Relaxed structures from a DFT study of interstitial H in amorphous InGaZnO4 of low density (4.75 g/cm³)

They can include metastable forms and reference structures, such as a clean host or a free molecule. Learned potentials proposed many of the starting structures, and made any amorphous part.

A periodic cell (Ga24HIn24O96Zn24, charge +1), relaxed in HSE06:
169
Lattice="13.7735 0 0 0 13.7735 0 0 0 13.7735" pbc="T T T"
O 8.653 8.446 0.011
O 3.475 9.809 0.046
O 0.91 12.256 0.077
Ga 13.146 1.578 0.242
O 8.612 2.204 0.429
O 2.551 7.067 0.356
O 5.713 7.769 0.416
O 11.952 0.18 0.539
Zn 12.693 12.171 0.518
O 5.425 2.791 0.565
O 9.871 5.398 0.613
Ga 1.901 10.766 0.59
Ga 2.528 5.241 0.718
In 10.586 8.97 0.664
Zn 4.722 1.018 0.807
Ga 7.488 7.17 0.803
Zn 6.994 12.703 0.932
O 2.99 0.282 1.007
O 6.79 10.852 0.964
O 12.34 4.883 1.361
O 7.233 5.367 1.454
In 4.055 7.686 1.661
O 8.791 13.397 1.752
O 13.409 2.149 1.949
Zn 5.586 4.21 1.865
O 4.013 5.346 1.899
O 6.055 0.321 2.121
Ga 10.9 5.821 2.082
O 1.461 4.66 2.166
In 7.889 1.42 2.291
O 11.085 7.614 2.263
O 9.862 10.117 2.294
O 2.337 11.354 2.277
Ga 13.559 3.959 2.376
Zn 7.661 9.965 2.397
O 7.694 8.007 2.589
O 11.976 12.445 2.688
O 4.834 9.452 2.827
In 2.414 13.545 2.895
Zn 12.799 0.573 3.006
In 9.827 12.063 2.994
O 7.118 3.155 3.057
Zn 8.089 4.867 3.196
Ga 3.759 10.854 3.29
H 12.495 11.921 3.307
O 9.997 5.063 3.522
O 3.163 7.425 3.498
Zn 10.056 8.536 3.497
O 3.711 1.376 3.694
In 2.635 5.453 3.706
Ga 5.246 0.335 3.788
O 0.65 13.662 3.82
O 4.161 12.58 3.91
O 8.06 11.07 4.037
O 12.966 4.18 4.08
O 9.562 2.19 4.383
Ga 7.51 7.557 4.384
O 6.934 5.865 4.462
In 11.056 3.68 4.64
O 6.836 0.595 4.651
O 3.967 4.137 4.653
In 4.386 8.562 4.729
O 12.184 1.173 4.791
Zn 7.653 2.441 4.891
O 9.751 13.018 4.862
O 9.086 8.276 5.04
O 3.324 10.294 5.042
Ga 3.245 2.499 5.113
Zn 7.783 12.779 5.086
Ga 10.473 0.82 5.322
O 1.433 2.557 5.445
O 1.452 5.719 5.406
O 6.465 8.691 5.55
In 0.352 0.756 5.732
In 5.532 4.958 5.732
In 8.221 9.996 5.898
In 0.214 4.198 6.012
Zn 3.215 11.931 5.952
O 4.432 7.02 6.067
O 6.721 3.35 6.161
O 1.919 13.321 6.423
O 4.056 1.679 6.531
O 11.924 3.819 6.517
Zn 2.695 6.407 6.662
O 7.382 11.792 6.708
O 10.282 1.407 7.08
Zn 5.798 2.109 7.245
In 5.867 7.734 7.448
O 4.325 12.713 7.383
Ga 3.149 0.403 7.504
O 13.338 1.492 7.579
O 6.053 5.565 7.635
O 9.329 9.876 7.649
Ga 11.736 2.408 7.709
O 3.515 4.838 7.669
O 6.879 0.592 7.78
Ga 6.096 12.708 7.774
Zn 8.736 0.836 8.059
O 0.654 4.232 8.187
O 7.711 7.471 8.305
O 2.154 7.129 8.406
Zn 0.885 2.211 8.843
In 8.589 11.366 8.822
Ga 2.119 5.197 8.913
Ga 7.402 5.753 8.886
O 4.982 8.928 8.857
O 2.468 1.139 9.008
O 5.662 2.967 9.002
Ga 4.832 4.617 9.027
Zn 9.092 8.511 9.061
O 6.58 11.773 9.247
O 9.5 13.108 9.165
O 12.629 6.773 9.252
O 11.486 3.114 9.417
O 8.85 4.954 9.486
Zn 3.422 8.162 9.621
In 0.56 7.833 9.749
O 8.424 1.741 9.92
In 13.096 4.772 9.859
O 5.974 5.708 10.118
Ga 6.525 1.904 10.182
Zn 9.632 3.345 10.156
O 3.316 4.419 10.164
In 6.104 10.04 10.236
O 8.28 9.919 10.334
O 5.416 0.434 10.494
O 1.191 5.85 10.53
Zn 3.487 1.049 10.598
O 0.229 2.861 10.616
O 2.001 9.05 10.591
Ga 9.4 0.261 10.706
O 9.604 7.566 10.751
Zn 12.32 2.044 11.016
O 12.982 8.998 10.973
In 11.633 7.383 11.062
Zn 8.94 5.781 11.269
O 11.021 0.747 11.357
O 3.652 7.143 11.408
O 12.051 5.397 11.532
Ga 2.822 5.431 11.63
O 6.325 8.627 11.781
O 5.37 11.183 11.835
O 6.534 2.771 11.854
Zn 8.369 8.693 11.897
Ga 5.042 12.966 11.855
O 3.189 13.243 11.906
O 9.573 4.027 12.041
In 5.654 6.605 12
O 3.451 2.259 12.094
Zn 1.578 2.835 12.088
O 8.672 0.057 12.37
In 2.405 8.464 12.546
Ga 4.878 3.254 12.624
O 4.455 5.022 12.717
O 7.572 6.075 12.701
Ga 12.964 9.389 12.772
Zn 7.249 1.292 12.898
O 0.809 1.24 12.973
O 1.812 4.566 12.963
O 11.904 2.57 13.077
O 11.796 7.949 13.115
In 11.396 4.577 13.224
Ga 2.026 13.648 13.256
O 5.918 13.693 13.327
In 10.28 0.998 13.367
In 5.589 9.838 13.443
O 0.843 9.447 13.577
In 8.229 4.265 13.667
O 11.893 10.572 13.704

A periodic cell (Ga24HIn24O96Zn24, charge +1), relaxed in r2SCAN:
169
Lattice="13.7735 0 0 0 13.7735 0 0 0 13.7735" pbc="T T T"
O 8.657 8.439 0.036
O 3.496 9.711 0.112
O 12.008 0.043 0.241
Ga 13.17 1.517 0.2
O 2.552 7.008 0.332
O 5.729 7.761 0.404
O 8.62 2.174 0.453
O 5.444 2.812 0.593
O 9.865 5.341 0.629
Ga 1.938 10.732 0.589
Ga 2.617 5.174 0.673
In 10.589 8.967 0.723
Zn 4.731 1.044 0.839
Ga 7.504 7.184 0.867
O 2.999 0.29 0.996
O 6.71 10.862 0.991
Zn 6.941 12.71 0.974
O 12.369 4.88 1.345
O 7.255 5.383 1.509
In 4.058 7.694 1.614
O 8.682 13.334 1.748
H 11.476 13.254 1.713
O 13.399 2.113 1.905
O 4.065 5.355 1.91
Zn 5.62 4.184 1.959
O 1.53 4.6 2.132
Ga 10.895 5.755 2.107
O 6.032 0.351 2.159
Ga 13.606 3.941 2.321
O 10.992 7.544 2.299
O 2.363 11.381 2.257
In 7.951 1.402 2.365
O 10.202 10.145 2.415
O 7.578 8.066 2.628
Zn 7.01 9.964 2.644
O 11.497 13.086 2.678
O 4.954 9.558 2.894
In 2.379 13.592 2.894
In 9.696 12.015 3.046
Zn 12.783 0.681 3.122
O 7.071 3.148 3.086
Zn 8.125 4.812 3.228
Ga 3.763 10.906 3.319
O 10.03 4.902 3.521
O 3.188 7.492 3.459
Zn 10.081 8.607 3.542
O 3.679 1.428 3.661
In 2.672 5.48 3.669
Ga 5.213 0.383 3.814
O 0.631 13.74 3.868
O 13.016 4.127 4.032
O 7.921 11.034 4.044
O 4.116 12.627 3.965
O 9.471 2.035 4.253
Ga 7.541 7.52 4.399
O 6.991 5.821 4.501
In 11.121 3.485 4.587
O 3.991 4.146 4.641
O 6.788 0.591 4.715
In 4.402 8.575 4.754
O 12.105 1.316 4.879
Zn 7.639 2.424 4.922
O 3.32 10.305 5.05
O 9.655 12.898 5.005
Ga 3.239 2.524 5.112
O 9.105 8.246 5.068
Zn 7.681 12.756 5.16
Ga 10.399 0.727 5.295
O 1.474 5.748 5.365
O 1.443 2.573 5.501
O 6.473 8.665 5.56
In 0.353 0.775 5.791
In 5.55 4.941 5.755
In 8.232 9.968 5.922
In 0.209 4.234 5.976
Zn 3.215 11.951 5.957
O 4.438 6.988 6.053
O 6.765 3.345 6.219
O 4.088 1.652 6.484
O 11.93 3.833 6.488
O 1.922 13.325 6.451
Zn 2.707 6.379 6.651
O 7.326 11.719 6.76
O 10.229 1.466 7.018
Zn 5.797 2.09 7.251
O 4.307 12.699 7.423
Ga 3.166 0.418 7.506
In 5.866 7.724 7.457
O 13.314 1.47 7.62
O 6.87 0.567 7.743
Ga 11.716 2.417 7.665
O 3.524 4.8 7.652
O 6.058 5.561 7.67
O 9.344 9.851 7.678
Ga 6.075 12.693 7.823
Zn 8.71 0.868 7.997
O 0.655 4.232 8.156
O 2.179 7.107 8.395
O 7.684 7.492 8.387
Zn 0.897 2.229 8.817
O 4.959 8.95 8.835
In 8.592 11.372 8.823
Ga 2.124 5.174 8.898
Ga 7.401 5.755 8.938
O 2.5 1.198 8.997
O 5.637 2.943 9.006
Ga 4.832 4.602 9.033
Zn 9.103 8.513 9.1
O 9.501 13.138 9.091
O 12.609 6.768 9.224
O 6.589 11.817 9.323
O 11.487 3.136 9.378
O 8.869 4.962 9.508
Zn 3.435 8.146 9.622
In 0.562 7.811 9.73
In 13.068 4.762 9.809
O 8.418 1.781 9.863
Ga 6.549 1.942 10.206
Zn 9.659 3.345 10.156
O 3.306 4.384 10.164
O 5.969 5.653 10.166
In 6.119 10.023 10.222
O 8.303 9.929 10.367
O 5.457 0.456 10.483
O 1.181 5.833 10.514
Ga 9.37 0.287 10.633
Zn 3.537 1.095 10.574
O 0.241 2.86 10.591
O 2.011 9.039 10.585
O 9.584 7.549 10.777
Zn 12.341 2.045 10.962
O 13.006 8.929 10.998
In 11.617 7.348 11.067
O 11.001 0.797 11.253
Zn 8.932 5.755 11.305
O 3.658 7.111 11.384
O 12.038 5.359 11.508
Ga 2.788 5.41 11.617
O 6.335 8.602 11.762
O 5.354 11.174 11.818
Ga 5.086 12.973 11.829
O 3.235 13.253 11.832
O 6.553 2.797 11.888
Zn 8.379 8.688 11.926
In 5.649 6.583 12.04
O 3.466 2.242 12.12
Zn 1.585 2.818 12.052
O 9.57 3.976 12.051
O 8.655 0.086 12.305
In 2.395 8.418 12.538
Ga 4.883 3.255 12.655
O 7.57 6.048 12.72
O 4.395 5.014 12.776
Ga 12.975 9.28 12.8
O 0.836 1.207 12.921
Zn 7.245 1.286 12.938
O 1.778 4.533 12.949
O 11.928 2.545 13.062
In 11.4 4.561 13.226
O 11.777 7.882 13.162
Ga 2.113 13.666 13.2
In 10.281 1.053 13.266
O 5.904 13.699 13.338
In 5.605 9.832 13.407
O 0.853 9.409 13.61
O 11.898 10.555 13.581
In 8.201 4.235 13.691
Zn 12.858 12.128 13.744
O 1.022 12.213 13.697

A periodic cell (Ga24HIn24O96Zn24, charge +1), relaxed in HSE06:
169
Lattice="13.7735 0 0 0 13.7735 0 0 0 13.7735" pbc="T T T"
O 8.67 8.429 0.039
O 3.478 9.73 0.082
O 11.987 0.062 0.238
Ga 13.157 1.526 0.223
O 2.541 7.021 0.347
O 8.61 2.193 0.417
O 5.718 7.772 0.415
O 5.443 2.797 0.565
O 9.894 5.335 0.637
Ga 1.916 10.723 0.587
Ga 2.543 5.198 0.716
In 10.588 8.987 0.729
Zn 4.7 1.033 0.794
Ga 7.489 7.219 0.882
O 2.969 0.283 1
O 6.681 10.844 0.977
Zn 6.922 12.688 0.952
O 12.377 4.894 1.361
O 7.262 5.398 1.478
In 4.065 7.65 1.618
H 11.474 13.299 1.704
O 8.634 13.341 1.772
O 13.384 2.118 1.925
Zn 5.621 4.206 1.88
O 4.032 5.339 1.9
O 5.973 0.334 2.132
Ga 10.912 5.784 2.112
O 1.492 4.624 2.175
In 7.846 1.397 2.273
O 11.011 7.571 2.296
O 2.337 11.368 2.254
Ga 13.577 3.938 2.36
O 10.237 10.182 2.416
O 7.551 8.077 2.631
Zn 6.983 9.979 2.651
O 11.484 13.123 2.664
O 4.93 9.569 2.915
In 2.378 13.591 2.898
O 7.113 3.148 3.046
In 9.705 12.045 3.046
Zn 12.795 0.675 3.168
Zn 8.136 4.829 3.204
Ga 3.722 10.899 3.329
O 10.038 4.961 3.531
O 3.221 7.466 3.463
Zn 10.158 8.655 3.567
O 3.669 1.422 3.683
In 2.661 5.479 3.697
Ga 5.192 0.368 3.806
O 0.656 13.739 3.887
O 7.941 11.04 4.035
O 4.09 12.619 3.956
O 12.994 4.119 4.069
O 9.549 2.112 4.368
Ga 7.561 7.536 4.397
O 7.009 5.836 4.486
In 11.093 3.563 4.646
O 6.785 0.589 4.664
O 3.969 4.153 4.669
In 4.405 8.581 4.755
O 12.16 1.262 4.944
Zn 7.669 2.407 4.885
O 9.117 8.278 5.049
O 9.662 12.942 4.987
Ga 3.233 2.518 5.131
O 3.294 10.287 5.057
Zn 7.697 12.768 5.144
Ga 10.439 0.747 5.338
O 1.463 5.741 5.382
O 1.438 2.564 5.527
O 6.481 8.662 5.559
In 5.572 4.941 5.713
In 0.356 0.759 5.821
In 8.225 9.98 5.909
In 0.216 4.224 6.003
Zn 3.178 11.915 5.996
O 4.436 7.01 6.055
O 6.739 3.324 6.153
O 4.072 1.64 6.501
O 11.942 3.834 6.524
O 1.901 13.3 6.492
Zn 2.707 6.393 6.663
O 7.322 11.724 6.734
O 10.267 1.427 7.081
Zn 5.806 2.081 7.225
In 5.872 7.711 7.449
O 4.309 12.687 7.424
Ga 3.162 0.399 7.519
O 6.057 5.547 7.623
O 6.877 0.555 7.741
O 13.331 1.471 7.651
Ga 11.737 2.409 7.694
O 3.509 4.829 7.673
O 9.333 9.855 7.658
Ga 6.08 12.68 7.81
Zn 8.723 0.831 8.023
O 0.66 4.243 8.181
O 7.71 7.453 8.318
O 2.161 7.124 8.405
Zn 0.91 2.233 8.841
In 8.592 11.344 8.827
Ga 2.124 5.191 8.921
Ga 7.404 5.728 8.879
O 4.985 8.915 8.85
O 2.501 1.179 9.006
O 5.653 2.948 8.98
Ga 4.829 4.597 9.017
Zn 9.099 8.489 9.068
O 9.498 13.094 9.124
O 12.62 6.76 9.248
O 6.595 11.777 9.292
O 11.504 3.146 9.399
O 8.85 4.928 9.48
Zn 3.426 8.155 9.625
In 0.561 7.81 9.742
In 13.089 4.768 9.836
O 8.419 1.747 9.877
Zn 9.655 3.328 10.149
O 5.97 5.684 10.105
Ga 6.538 1.915 10.17
O 3.319 4.397 10.168
In 6.122 10.011 10.225
O 8.293 9.895 10.344
O 5.447 0.432 10.468
O 1.201 5.845 10.533
Ga 9.384 0.262 10.648
Zn 3.529 1.071 10.585
O 0.252 2.87 10.614
O 2.001 9.032 10.599
O 9.603 7.536 10.755
Zn 12.35 2.053 10.965
O 12.999 8.926 10.997
In 11.624 7.348 11.076
O 11.003 0.81 11.256
Zn 8.935 5.744 11.261
O 3.667 7.128 11.406
O 12.083 5.378 11.541
Ga 2.829 5.417 11.631
O 6.54 2.767 11.843
O 6.338 8.604 11.776
O 5.351 11.164 11.804
Ga 5.075 12.958 11.821
Zn 8.387 8.66 11.919
O 3.228 13.246 11.854
O 9.596 3.993 12.043
In 5.674 6.579 11.99
O 3.469 2.24 12.116
Zn 1.592 2.818 12.08
O 8.682 0.076 12.322
In 2.391 8.421 12.544
Ga 4.894 3.252 12.625
O 4.457 5.016 12.724
O 7.58 6.041 12.679
Ga 12.964 9.286 12.795
Zn 7.249 1.28 12.893
O 0.825 1.211 12.951
O 1.821 4.539 12.96
O 11.922 2.558 13.084
In 11.422 4.574 13.236
O 11.759 7.903 13.159
Ga 2.086 13.652 13.206
In 10.284 1.084 13.253
O 5.908 13.693 13.314
In 5.575 9.826 13.399
O 0.84 9.396 13.608
O 11.885 10.562 13.561
In 8.241 4.27 13.675
Zn 12.831 12.145 13.721
O 1.003 12.197 13.681

A periodic cell (Ga24HIn24O96Zn24, charge +1), relaxed in r2SCAN:
169
Lattice="13.7735 0 0 0 13.7735 0 0 0 13.7735" pbc="T T T"
Ga 13.136 1.563 0.02
O 8.627 8.467 0.048
Zn 12.848 12.151 0.012
O 3.482 9.736 0.067
O 2.541 7.009 0.337
O 5.72 7.725 0.429
In 10.071 0.366 0.541
O 9.864 5.402 0.61
Ga 1.923 10.721 0.568
O 8.594 2.124 0.67
O 5.432 2.801 0.668
Ga 2.574 5.174 0.678
In 10.572 8.966 0.695
Zn 4.643 1.063 0.774
Ga 7.508 7.12 0.829
O 2.969 0.223 0.965
O 6.762 10.811 1.002
Zn 6.721 12.655 1.009
O 12.35 4.901 1.332
O 7.247 5.332 1.522
In 4.027 7.694 1.649
O 13.248 2.085 1.774
O 8.481 13.329 1.782
O 4.017 5.344 1.906
Zn 5.576 4.208 2.014
O 1.485 4.544 2.109
Ga 10.892 5.791 2.087
O 5.819 0.263 2.154
Ga 13.552 3.881 2.273
O 11.051 7.596 2.287
O 9.88 10.149 2.342
O 2.281 11.358 2.255
O 11.139 13.418 2.256
In 7.6 1.413 2.434
Zn 7.643 9.951 2.436
O 7.697 7.998 2.615
O 4.802 9.478 2.821
In 2.298 13.554 2.858
Zn 12.618 0.625 2.994
In 9.731 12.1 3.088
O 6.962 3.212 3.207
Zn 8.097 4.84 3.263
Ga 3.681 10.844 3.306
O 10.013 4.973 3.516
O 3.135 7.426 3.494
Zn 10.04 8.538 3.518
O 3.587 1.384 3.672
In 2.615 5.432 3.659
O 0.499 13.728 3.752
Ga 5.099 0.328 3.861
O 13.006 4.074 4.006
O 4.024 12.575 3.982
O 7.988 11.091 4.059
O 9.458 2.136 4.415
Ga 7.513 7.548 4.415
O 6.952 5.852 4.531
O 6.791 0.616 4.572
In 11.094 3.539 4.587
O 3.975 4.134 4.622
In 4.385 8.553 4.723
O 12.087 1.282 4.827
Zn 7.645 2.485 5.016
O 9.677 12.962 5.026
Ga 3.231 2.52 5.111
O 9.087 8.29 5.073
O 3.272 10.263 5.058
Zn 7.691 12.808 5.16
Ga 10.394 0.795 5.376
O 1.453 5.731 5.371
O 1.437 2.566 5.489
O 6.458 8.704 5.554
In 0.312 0.78 5.698
In 5.494 4.958 5.788
In 8.219 10.012 5.931
Zn 3.198 11.933 5.929
In 0.195 4.218 5.973
O 4.441 7.002 6.068
O 6.696 3.364 6.277
O 1.909 13.348 6.371
O 4.127 1.632 6.451
O 11.918 3.835 6.492
Zn 2.701 6.384 6.627
O 7.323 11.773 6.745
O 10.265 1.425 7.133
Zn 5.781 2.098 7.339
O 4.308 12.705 7.382
Ga 3.153 0.412 7.453
In 5.875 7.753 7.452
O 13.353 1.51 7.568
O 3.585 4.789 7.629
O 6.92 0.582 7.727
Ga 11.746 2.426 7.692
O 6.085 5.592 7.69
O 9.324 9.916 7.698
Ga 6.071 12.722 7.814
O 0.685 4.279 8.126
Zn 8.749 0.844 8.155
O 7.716 7.524 8.348
O 2.223 7.11 8.383
Zn 0.954 2.252 8.756
Ga 2.168 5.186 8.876
Ga 7.439 5.801 8.941
O 4.98 8.96 8.852
In 8.574 11.414 8.875
O 2.556 1.208 8.963
Ga 4.891 4.627 9.043
O 5.733 2.97 9.089
Zn 9.089 8.563 9.109
O 12.655 6.811 9.196
O 6.551 11.822 9.311
O 9.483 13.145 9.281
O 11.512 3.144 9.404
O 8.897 5.004 9.534
Zn 3.464 8.135 9.628
In 0.594 7.844 9.721
In 13.14 4.811 9.828
O 8.537 1.761 10.039
O 3.349 4.407 10.14
Zn 9.703 3.412 10.195
O 6.021 5.685 10.185
Ga 6.635 1.97 10.304
In 6.101 10.045 10.255
O 8.284 9.961 10.394
O 5.53 0.484 10.496
Zn 3.594 1.117 10.546
O 0.373 2.924 10.509
O 1.225 5.866 10.508
O 2.041 9.053 10.578
Ga 9.582 0.317 10.827
O 9.572 7.589 10.78
Zn 12.426 2.161 10.93
O 11.424 0.509 10.983
In 11.617 7.395 11.013
O 13.02 8.967 11
Zn 8.938 5.795 11.349
O 11.98 5.406 11.444
O 3.678 7.115 11.395
Ga 2.833 5.407 11.612
O 6.329 8.61 11.783
Ga 5.132 12.996 11.829
O 3.283 13.267 11.805
H 11.663 0.215 11.903
Zn 8.37 8.719 11.937
O 5.425 11.202 11.884
Zn 1.647 2.812 12.02
O 6.659 2.788 12.002
O 3.55 2.248 12.111
O 9.559 4.019 12.08
In 5.666 6.591 12.062
O 8.967 0.104 12.521
In 2.393 8.408 12.533
Ga 4.951 3.254 12.704
O 12.18 2.725 12.793
O 4.444 5.004 12.759
O 7.582 6.057 12.778
Ga 12.969 9.288 12.809
O 0.893 1.207 12.865
O 1.813 4.528 12.925
Zn 7.426 1.254 12.991
O 11.753 7.899 13.127
Ga 2.105 13.631 13.146
In 11.405 4.579 13.193
O 5.971 13.755 13.319
O 12.029 0.066 13.509
In 5.6 9.794 13.454
O 0.844 9.382 13.613
In 8.235 4.189 13.734
O 11.913 10.546 13.678
O 1.01 12.187 13.65

A periodic cell (Ga24HIn24O96Zn24, charge +1), relaxed in r2SCAN:
169
Lattice="13.7735 0 0 0 13.7735 0 0 0 13.7735" pbc="T T T"
O 8.634 8.455 0.049
O 0.924 12.248 0.031
O 3.469 9.773 0.077
O 2.538 7.023 0.338
O 5.72 7.731 0.428
Zn 12.704 12.216 0.359
In 10.081 0.337 0.482
O 9.86 5.404 0.591
Ga 1.891 10.755 0.591
O 8.617 2.105 0.66
O 5.42 2.808 0.652
Ga 2.577 5.181 0.662
In 10.588 8.936 0.695
Zn 4.676 1.057 0.793
Ga 7.508 7.111 0.819
O 3 0.219 0.98
O 6.787 10.819 0.999
Zn 6.768 12.663 1.024
O 12.346 4.88 1.31
O 7.245 5.32 1.51
In 4.029 7.69 1.65
O 13.202 2.07 1.754
O 8.584 13.33 1.804
O 4.016 5.344 1.897
Zn 5.572 4.197 2.009
O 1.488 4.53 2.09
Ga 10.891 5.762 2.073
O 11.355 13.133 2.088
O 5.899 0.282 2.159
Ga 13.554 3.865 2.249
O 11.067 7.561 2.286
O 9.879 10.085 2.348
O 2.296 11.352 2.286
Zn 7.668 9.928 2.42
In 7.694 1.418 2.47
O 7.7 7.976 2.613
O 4.823 9.463 2.818
In 2.326 13.537 2.866
Zn 12.634 0.565 2.95
In 9.815 12.033 3.058
O 6.961 3.202 3.206
Zn 8.082 4.837 3.259
Ga 3.716 10.838 3.304
O 10.005 4.941 3.494
O 3.135 7.421 3.493
Zn 10.044 8.474 3.524
In 2.612 5.424 3.645
O 3.622 1.373 3.674
O 0.519 13.723 3.743
Ga 5.142 0.327 3.852
O 13.01 4.071 3.981
O 8.021 11.07 4.046
O 4.075 12.569 3.969
O 9.433 2.098 4.352
Ga 7.503 7.54 4.415
In 11.101 3.507 4.541
O 6.937 5.845 4.527
O 6.822 0.606 4.593
O 3.978 4.132 4.611
In 4.387 8.545 4.721
O 12.072 1.268 4.753
Zn 7.633 2.485 5.023
O 9.726 12.942 4.96
Ga 3.239 2.517 5.102
O 9.082 8.264 5.078
O 3.295 10.266 5.055
Zn 7.73 12.778 5.108
Ga 10.392 0.786 5.346
O 1.45 5.732 5.356
O 1.439 2.571 5.459
O 6.457 8.701 5.557
In 0.319 0.786 5.673
In 5.482 4.958 5.794
In 8.224 9.999 5.927
Zn 3.213 11.937 5.918
In 0.19 4.219 5.952
O 4.436 7.003 6.071
O 6.701 3.371 6.287
O 1.92 13.354 6.347
O 11.907 3.822 6.449
O 4.116 1.652 6.465
Zn 2.689 6.394 6.618
O 7.353 11.788 6.724
O 10.254 1.426 7.093
Zn 5.773 2.109 7.346
Ga 3.152 0.412 7.45
O 4.315 12.712 7.368
O 13.347 1.52 7.532
In 5.865 7.757 7.458
O 3.572 4.796 7.621
O 6.905 0.593 7.746
Ga 11.735 2.432 7.667
O 6.074 5.594 7.694
O 9.323 9.906 7.696
Ga 6.082 12.721 7.788
Zn 8.741 0.849 8.133
O 0.669 4.296 8.106
O 2.215 7.127 8.375
O 7.701 7.528 8.36
Zn 0.949 2.262 8.736
Ga 2.152 5.206 8.864
Ga 7.424 5.804 8.95
O 4.973 8.968 8.856
In 8.576 11.41 8.867
O 2.533 1.19 8.961
Ga 4.874 4.632 9.043
O 5.711 2.972 9.096
Zn 9.082 8.562 9.114
O 12.653 6.848 9.189
O 6.55 11.811 9.283
O 9.479 13.149 9.251
O 11.496 3.156 9.371
O 8.888 5.012 9.531
Zn 3.456 8.145 9.63
In 0.587 7.879 9.72
In 13.128 4.837 9.814
O 8.519 1.762 10.021
O 3.328 4.43 10.131
Zn 9.685 3.412 10.18
O 6.003 5.69 10.188
Ga 6.612 1.956 10.299
In 6.098 10.053 10.257
O 8.282 9.969 10.396
O 5.501 0.474 10.512
O 0.367 2.94 10.481
O 1.207 5.888 10.498
Zn 3.558 1.093 10.556
O 2.039 9.072 10.579
Ga 9.568 0.32 10.8
O 9.57 7.599 10.786
O 11.407 0.533 10.941
Zn 12.419 2.175 10.891
In 11.62 7.436 11.009
O 13.004 9.029 10.984
Zn 8.948 5.801 11.346
O 11.936 5.43 11.408
O 3.666 7.134 11.4
Ga 2.816 5.429 11.604
O 6.325 8.621 11.79
H 11.665 0.221 11.853
Zn 8.364 8.727 11.942
O 5.414 11.207 11.885
Ga 5.103 12.997 11.856
O 3.251 13.261 11.853
Zn 1.639 2.829 12.001
O 6.65 2.782 11.997
O 3.538 2.267 12.082
O 9.551 4.01 12.069
In 5.657 6.601 12.063
O 8.942 0.086 12.487
In 2.391 8.439 12.542
O 12.22 2.771 12.743
Ga 4.937 3.26 12.691
O 4.429 5.012 12.755
O 7.575 6.055 12.77
Ga 12.957 9.374 12.793
O 0.905 1.234 12.878
O 1.798 4.547 12.912
Zn 7.418 1.254 12.987
O 11.786 7.932 13.108
In 11.4 4.592 13.165
Ga 2.066 13.627 13.197
O 5.979 13.742 13.332
O 12.003 0.111 13.441
In 5.591 9.809 13.464
O 0.838 9.426 13.594
In 8.229 4.182 13.719
O 11.895 10.562 13.742
Ga 13.124 1.586 13.757
